Relaxed crystal structures

Ce3Ni2Si8 (Cmmm), relaxed in PBE:
{"group": "Cmmm", "cell": {"a": 4.115, "b": 25.952, "c": 4.199}, "sites": [["Ce", "2a", 0, 0, 0], ["Ce", "4j", 0, 0.3123, 0.5], ["Ni", "4i", 0, 0.1341, 0], ["Si", "4i", 0, 0.2245, 0], ["Si", "4i", 0, 0.4045, 0], ["Si", "4j", 0, 0.0969, 0.5], ["Si", "4j", 0, 0.4544, 0.5]]}

Sc3NiSi3 (C2/m), relaxed in PBE:
{"group": "C2/m", "cell": {"a": 9.825, "b": 3.986, "c": 13.178, "beta": 114.19}, "sites": [["Sc", "4i", 0.3536, 0, 0.3789], ["Sc", "4i", 0.9838, 0, 0.2263], ["Sc", "4i", 0.1797, 0, 0.0791], ["Ni", "4i", 0.6603, 0, 0.4041], ["Si", "4i", 0.0874, 0, 0.4544], ["Si", "4i", 0.698, 0, 0.2367], ["Si", "4i", 0.4576, 0, 0.0757]]}

CeMg2Si2 (P4/mmm), relaxed in PBE:
{"group": "P4/mmm", "cell": {"a": 4.221, "c": 5.835}, "sites": [["Ce", "1a", 0, 0, 0], ["Mg", "2e", 0, 0.5, 0.5], ["Si", "2h", 0.5, 0.5, 0.1972]]}

Li2Ce2Si3 (Cmcm), relaxed in PBE:
{"group": "Cmcm", "cell": {"a": 4.394, "b": 18.345, "c": 6.731}, "sites": [["Ce", "4c", 0, 0.4494, 0.25], ["Ce", "4c", 0, 0.6567, 0.25], ["Li", "8f", 0, 0.1887, 0.5614], ["Si", "8f", 0, 0.059, 0.073], ["Si", "4c", 0, 0.2799, 0.25]]}

Sc6NiSi2 (P-62m), relaxed in PBE:
{"group": "P-62m", "cell": {"a": 7.336, "c": 3.844}, "sites": [["Sc", "3f", 0.2513, 0, 0], ["Sc", "3g", 0.5913, 0, 0.5], ["Ni", "1b", 0, 0, 0.5], ["Si", "2c", "1/3", "2/3", 0]]}

Sc6NiSi3 (Amm2), relaxed in PBE:
{"group": "Amm2", "cell": {"a": 3.926, "b": 9.696, "c": 10.049}, "sites": [["Sc", "4d", 0, 0.237, 0.25], ["Sc", "4e", 0.5, 0.1692, -0.0021], ["Sc", "2b", 0.5, 0, 0.3329], ["Sc", "2b", 0.5, 0, 0.6784], ["Ni", "2a", 0, 0, 0.1161], ["Si", "2a", 0, 0, 0.8759], ["Si", "4d", 0, 0.1245, 0.5059]]}

Sc5NiSi2 (Cmcm), relaxed in PBE:
{"group": "Cmcm", "cell": {"a": 13.84, "b": 7.711, "c": 5.817}, "sites": [["Sc", "8e", 0.3317, 0, 0], ["Sc", "4c", 0, 0.2596, 0.25], ["Sc", "8g", 0.1196, 0.8682, 0.25], ["Ni", "4c", 0, 0.5947, 0.25], ["Si", "8g", 0.3035, 0.6923, 0.25]]}

Sc12NiSi7 (Imm2), no spin, relaxed in PBE:
{"group": "Imm2", "cell": {"a": 7.896, "b": 9.801, "c": 9.947}, "sites": [["Sc", "4d", 0, 0.234, 0.247], ["Sc", "4d", 0, 0.2504, 0.7551], ["Sc", "8e", 0.2548, 0.1735, -0.0009], ["Sc", "4c", 0.2515, 0, 0.3311], ["Sc", "4c", 0.2513, 0, 0.6778], ["Ni", "2a", 0, 0, 0.1167], ["Si", "2a", 0, 0, 0.8802], ["Si", "2b", 0, 0.5, 0.6219], ["Si", "2b", 0, 0.5, 0.3759], ["Si", "4d", 0, 0.1236, 0.5044], ["Si", "4d", 0, 0.3772, 0.0051]]}

Sc6NiSi3 (Cmcm), no spin, relaxed in PBE:
{"group": "Cmcm", "cell": {"a": 9.737, "b": 10.053, "c": 7.806}, "sites": [["Sc", "8g", 0.2398, 0.2477, 0.25], ["Sc", "8e", 0.1702, 0, 0], ["Sc", "8f", 0, 0.3268, 0.9972], ["Ni", "4c", 0, 0.1144, 0.25], ["Si", "4c", 0, 0.8757, 0.25], ["Si", "8g", 0.1232, 0.5016, 0.25]]}

Sc6NiSi3 (Pmmm), no spin, relaxed in PBE:
{"group": "Pmmm", "cell": {"a": 3.937, "b": 9.706, "c": 9.986}, "sites": [["Sc", "4u", 0, 0.2381, 0.2437], ["Sc", "2o", 0.5, 0.1676, 0], ["Sc", "2p", 0.5, 0.3249, 0.5], ["Sc", "2s", 0.5, 0, 0.3287], ["Sc", "2t", 0.5, 0.5, 0.175], ["Ni", "2q", 0, 0, 0.1184], ["Si", "2r", 0, 0.5, 0.3769], ["Si", "2n", 0, 0.1234, 0.5], ["Si", "2m", 0, 0.3757, 0]]}

Sc6NiSi3 (P21/m), relaxed in PBE:
{"group": "P2_1/m", "cell": {"a": 6.757, "b": 4.117, "c": 14.274, "beta": 91.22}, "sites": [["Sc", "2e", 0.0061, 0.25, 0.3874], ["Sc", "2e", 0.5052, 0.25, 0.1053], ["Sc", "2e", 0.1672, 0.25, 0.7809], ["Sc", "2e", 0.6635, 0.25, 0.7347], ["Sc", "2e", 0.8612, 0.25, 0.9519], ["Sc", "2e", 0.3586, 0.25, 0.5626], ["Si", "2e", 0.1156, 0.25, 0.1838], ["Si", "2e", 0.622, 0.25, 0.3011], ["Ni", "2e", 0.2871, 0.25, 0.9537], ["Si", "2e", 0.7763, 0.25, 0.5475]]}

Sc3Si2 (Pnma), no spin, relaxed in PBE:
{"group": "Pnma", "cell": {"a": 7.02, "b": 4.034, "c": 14.613}, "sites": [["Sc", "4c", 0.0086, 0.25, 0.3933], ["Sc", "4c", 0.1522, 0.25, 0.7747], ["Sc", "4c", 0.8608, 0.25, 0.9369], ["Si", "4c", 0.1375, 0.25, 0.1997], ["Si", "4c", 0.2677, 0.25, 0.9549]]}

Sc6NiSi2 (I4/mcm), relaxed in PBE:
{"group": "I4/mcm", "cell": {"a": 6.575, "c": 16.688}, "sites": [["Sc", "8h", 0.1708, 0.6708, 0], ["Sc", "16l", 0.1697, 0.6697, 0.3326], ["Ni", "4a", 0, 0, 0.25], ["Si", "8f", 0, 0, 0.0873]]}
